Relaxed crystal structures

YWN2 (Pnma), relaxed in r2SCAN+rVV10:
{"group": "Pnma", "cell": {"a": 5.703, "b": 3.183, "c": 10.482}, "sites": [["Y", "4c", 0.079, 0.25, 0.1457], ["W", "4c", 0.435, 0.25, 0.9061], ["N", "4c", 0.1654, 0.25, 0.7508], ["N", "4c", 0.2618, 0.25, 0.4928]]}

YWN2 (P-1), relaxed in r2SCAN+rVV10:
{"group": "P-1", "cell": {"a": 6.371, "b": 6.414, "c": 5.659, "alpha": 107.13, "beta": 90, "gamma": 59.95}, "sites": [["W", "2i", 0.246, 0.2927, 0.0009], ["W", "2i", 0.7161, 0.2809, -0.0026], ["Y", "2i", 0.4948, 0.7616, 0.5208], ["Y", "2i", 0.9958, 0.7586, 0.5203], ["N", "2i", 0.3726, 0.5128, 0.2562], ["N", "2i", 0.8757, 0.4922, 0.237], ["N", "2i", 0.3836, -0.0145, 0.2145], ["N", "2i", 0.8874, 0.9711, 0.2005]]}

SrW4O12 (Im-3m), relaxed in r2SCAN+rVV10:
{"group": "Im-3m", "cell": {"a": 7.673}, "sites": [["Sr", "2a", 0, 0, 0], ["W", "8c", 0.25, 0.25, 0.25], ["O", "24h", 0, 0.2466, 0.2466]]}

W2O3I4 (C2/m), relaxed in r2SCAN+rVV10:
{"group": "C2/m", "cell": {"a": 15.024, "b": 7.501, "c": 9.346, "beta": 118.31}, "sites": [["W", "4e", 0.25, 0.25, 0], ["W", "4g", 0, 0.2055, 0], ["O", "4i", 0.265, 0, 0.9995], ["O", "8j", 0.123, 0.2165, 0.9994], ["I", "4i", 0.0808, 0, 0.2708], ["I", "4i", 0.4346, 0, 0.7794], ["I", "8j", 0.1522, 0.2518, 0.6694]]}

W2O3I4 (C2/m), relaxed in r2SCAN+rVV10:
{"group": "C2/m", "cell": {"a": 17.634, "b": 3.787, "c": 7.294, "beta": 101.47}, "sites": [["W", "4i", 0.047, 0, 0.7509], ["I", "4i", 0.0989, 0, 0.1498], ["I", "4i", 0.194, 0, 0.7107], ["O", "2c", 0, 0, 0.5], ["O", "4i", 0.5461, 0, 0.7611]]}
